Relaxed surfaces of Mg2Pd2In (P4/mbm)

Miller indices refer to the conventional cell with roughly a = 7.3 Å, c = 3.3 Å. A slab's termination, or an adsorbate's site, needn't be the most stable one. Unless it was free, the lattice is the bulk crystal's, which may come from another functional.

A (201) slab (6 In, 12 Mg and 12 Pd atoms), relaxed in RPBE:
30
Lattice="7.3992 0 0 0 10.167 0 0 0 20.8811" pbc="T T F"
Mg 4.687 1.71 7.466
Pd 4.903 4.506 7.519
Mg 6.412 6.794 7.466
Pd 6.195 9.59 7.519
In 0.028 3.561 7.763
In 3.672 8.644 7.763
Mg 1.201 0.566 8.42
Mg 2.499 5.649 8.42
Pd 2.594 2.931 8.653
Pd 1.106 8.015 8.653
Pd 6.336 1.6 9.639
Pd 4.763 6.684 9.639
Mg 4.781 3.9 10.048
Mg 6.318 8.984 10.048
In 3.7 0.894 10.441
In 0 5.978 10.441
Mg 1.082 2.972 10.833
Mg 2.618 8.055 10.833
Pd 1.063 0.188 11.242
Pd 2.637 5.272 11.242
Pd 6.293 3.941 12.229
Pd 4.806 9.024 12.229
Mg 6.199 1.222 12.461
Mg 4.9 6.306 12.461
In 3.727 3.311 13.118
In 7.372 8.395 13.118
Mg 2.712 0.078 13.415
Pd 1.204 2.366 13.363
Mg 0.987 5.161 13.415
Pd 2.496 7.449 13.363

A (201) slab with C added as an adsorbate (1 C, 6 In, 12 Mg and 12 Pd atoms), relaxed in RPBE with the first 16 atoms held:
31
Lattice="7.3992 0 0 0 10.167 0 0 0 20.8811" pbc="T T F"
Mg 4.687 1.71 6.216
Mg 6.412 6.794 6.216
Pd 4.903 4.506 6.269
Pd 6.195 9.59 6.269
In 0.028 3.561 6.513
In 3.672 8.644 6.513
Mg 1.201 0.566 7.17
Mg 2.499 5.649 7.17
Pd 2.594 2.931 7.403
Pd 1.106 8.015 7.403
Pd 6.336 1.6 8.389
Pd 4.763 6.684 8.389
Mg 4.781 3.9 8.798
Mg 6.318 8.984 8.798
In 3.7 0.894 9.191
In 0 5.978 9.191
Mg 1.115 2.945 9.623
Mg 2.638 8.067 9.56
Pd 1.08 0.166 10.047
Pd 2.632 5.256 9.957
Pd 6.323 3.943 10.957
Pd 4.799 9.059 10.97
Mg 6.158 1.263 11.225
Mg 5.038 6.338 11.336
In 7.36 8.482 11.912
C 3.035 5.614 12.004
In 3.746 3.409 12.148
Pd 2.485 7.533 12.13
Mg 2.79 0.2 12.202
Pd 1.157 2.323 12.165
Mg 0.897 5.114 12.283

A (201) slab with C added as an adsorbate (1 C, 6 In, 12 Mg and 12 Pd atoms), relaxed in RPBE with the first 16 atoms held:
31
Lattice="7.3992 0 0 0 10.167 0 0 0 20.8811" pbc="T T F"
Mg 4.687 1.71 6.216
Mg 6.412 6.794 6.216
Pd 4.903 4.506 6.269
Pd 6.195 9.59 6.269
In 0.028 3.561 6.513
In 3.672 8.644 6.513
Mg 1.201 0.566 7.17
Mg 2.499 5.649 7.17
Pd 2.594 2.931 7.403
Pd 1.106 8.015 7.403
Pd 6.336 1.6 8.389
Pd 4.763 6.684 8.389
Mg 4.781 3.9 8.798
Mg 6.318 8.984 8.798
In 3.7 0.894 9.191
In 0 5.978 9.191
Mg 1.112 2.904 9.598
Mg 2.688 8.007 9.59
Pd 1.053 0.07 9.894
Pd 2.641 5.207 10.028
Pd 6.38 4.008 10.941
Mg 4.886 6.272 11.237
Pd 4.824 9.067 11.22
Mg 6.405 1.258 11.283
C 4.273 0.852 11.551
In 3.846 3.107 11.839
In 7.371 8.277 11.839
Pd 2.532 7.504 12.132
Pd 1.18 2.607 12.195
Mg 1.024 5.283 12.224
Mg 2.374 0.116 12.283

A (201) slab with CH3 added as an adsorbate (1 C, 3 H, 6 In, 12 Mg and 12 Pd atoms), relaxed in RPBE with the first 16 atoms held:
34
Lattice="7.3992 0 0 0 10.167 0 0 0 20.8811" pbc="T T F"
Mg 4.687 1.71 6.216
Mg 6.412 6.794 6.216
Pd 4.903 4.506 6.269
Pd 6.195 9.59 6.269
In 0.028 3.561 6.513
In 3.672 8.644 6.513
Mg 1.201 0.566 7.17
Mg 2.499 5.649 7.17
Pd 2.594 2.931 7.403
Pd 1.106 8.015 7.403
Pd 6.336 1.6 8.389
Pd 4.763 6.684 8.389
Mg 4.781 3.9 8.798
Mg 6.318 8.984 8.798
In 3.7 0.894 9.191
In 0 5.978 9.191
Mg 1.084 2.973 9.578
Mg 2.587 8.03 9.607
Pd 1.083 0.175 10.013
Pd 2.628 5.304 10.046
Pd 4.777 9.003 10.907
Pd 6.285 3.902 10.969
Mg 6.204 1.184 11.205
Mg 4.901 6.277 11.219
In 7.36 8.312 11.731
In 3.724 3.297 11.884
Pd 1.212 2.343 12.094
Mg 2.698 0.017 12.225
Mg 0.955 5.156 12.16
Pd 2.531 7.449 12.235
C 2.837 8.655 14.087
H 3.891 8.837 14.341
H 2.247 9.54 14.409
H 2.468 7.844 14.735

A (201) slab with CH3 added as an adsorbate (1 C, 3 H, 6 In, 12 Mg and 12 Pd atoms), relaxed in RPBE with the first 16 atoms held:
34
Lattice="7.3992 0 0 0 10.167 0 0 0 20.8811" pbc="T T F"
Mg 4.687 1.71 6.216
Mg 6.412 6.794 6.216
Pd 4.903 4.506 6.269
Pd 6.195 9.59 6.269
In 0.028 3.561 6.513
In 3.672 8.644 6.513
Mg 1.201 0.566 7.17
Mg 2.499 5.649 7.17
Pd 2.594 2.931 7.403
Pd 1.106 8.015 7.403
Pd 6.336 1.6 8.389
Pd 4.763 6.684 8.389
Mg 4.781 3.9 8.798
Mg 6.318 8.984 8.798
In 3.7 0.894 9.191
In 0 5.978 9.191
Mg 1.063 2.971 9.586
Mg 2.599 8.015 9.651
Pd 2.657 5.23 9.946
Pd 1.083 0.196 9.974
Pd 4.819 9.069 10.937
Pd 6.275 3.984 10.977
Mg 6.213 1.234 11.211
Mg 4.823 6.344 11.378
In 3.721 3.248 11.819
In 0.014 8.378 11.758
Pd 1.18 2.398 12.122
Mg 1.011 5.206 12.124
Mg 2.695 0.109 12.154
Pd 2.543 7.47 12.316
H 4.863 6.072 13.635
C 4.044 6.812 13.775
H 4.507 7.708 14.206
H 3.38 6.35 14.524
